Relaxed point defects in Ba3As2O8 (R-3m)

Each is one defect in a periodic cell, named by the atoms that it adds and removes. Nearby atoms may have rearranged, and its site needn't be the most stable one. Unless it was free, the lattice is the bulk crystal's, which may come from another functional.

One O vacancy (As12Ba18O47), relaxed in r2SCAN:
77
Lattice="-2.8916 -8.3475 7.0973 -11.5666 -6.678 14.1946 -8.6749 -1.6695 -7.0973" pbc="T T T"
O -10.151 -4.113 -2.129
O -7.193 -4.115 -2.125
O -5.822 -1.724 -2.13
As -5.796 -3.325 -1.567
O -11.557 -6.689 -0.103
O -2.896 -1.648 -0.103
Ba -8.681 -5.102 0.027
Ba -14.441 -5.003 0.006
Ba -0.007 -0.003 -0.002
O -5.804 -3.316 0.117
As -11.572 -6.691 1.583
As -2.882 -1.668 1.583
O -2.879 -3.267 2.147
O -13.06 -10.89 2.157
O -11.577 -8.292 2.154
O -12.956 -5.894 2.153
O -10.184 -5.908 2.167
O -7.166 -5.883 2.156
Ba -14.473 -8.336 2.72
Ba -8.663 -8.342 2.726
Ba -5.867 -3.287 2.69
Ba -11.569 -10.022 4.324
Ba -8.673 -4.987 4.376
Ba -2.92 -5.026 4.367
O -15.968 -7.478 4.938
O -7.165 -7.472 4.934
O -14.412 -10.072 4.975
O -12.946 -7.512 4.964
O -10.19 -7.523 4.968
O -4.399 -7.476 4.958
O -11.564 -5.101 4.957
O -5.779 -5.075 4.962
O -4.26 -2.452 4.951
As -14.442 -11.678 5.527
As -11.565 -6.699 5.528
As -5.785 -6.677 5.524
O -17.341 -9.998 6.997
O -8.684 -5.038 6.983
Ba -14.534 -8.302 7.128
Ba -8.592 -8.301 7.128
O -14.437 -11.682 7.213
O -11.572 -6.715 7.212
O -5.81 -6.693 7.211
As -11.566 -10.02 8.431
As -17.358 -10.014 8.683
As -8.676 -5.006 8.668
O -18.856 -14.218 9.23
O -11.569 -11.606 9.206
O -12.941 -9.23 9.206
O -10.194 -9.228 9.208
O -17.359 -11.611 9.25
O -18.747 -9.216 9.252
O -15.986 -9.204 9.269
O -7.145 -9.206 9.269
O -8.662 -6.598 9.262
Ba -20.246 -11.71 9.814
Ba -14.368 -11.635 9.785
Ba -11.563 -6.779 9.786
Ba -17.322 -13.337 11.479
Ba -14.436 -8.357 11.476
Ba -8.695 -8.36 11.476
O -20.248 -13.435 12.029
O -15.979 -10.803 12.055
O -12.954 -10.823 12.078
O -10.181 -10.82 12.078
O -11.57 -8.423 12.073
O -10.061 -5.82 12.061
As -20.243 -15.029 12.611
As -11.568 -10.022 12.642
O -17.35 -13.356 14.09
Ba -14.468 -11.694 14.205
O -20.212 -15.005 14.301
O -11.568 -10.017 14.327
As -17.343 -13.351 15.778
O -15.962 -12.552 16.344
O -12.95 -12.553 16.335
O -17.352 -14.949 16.353
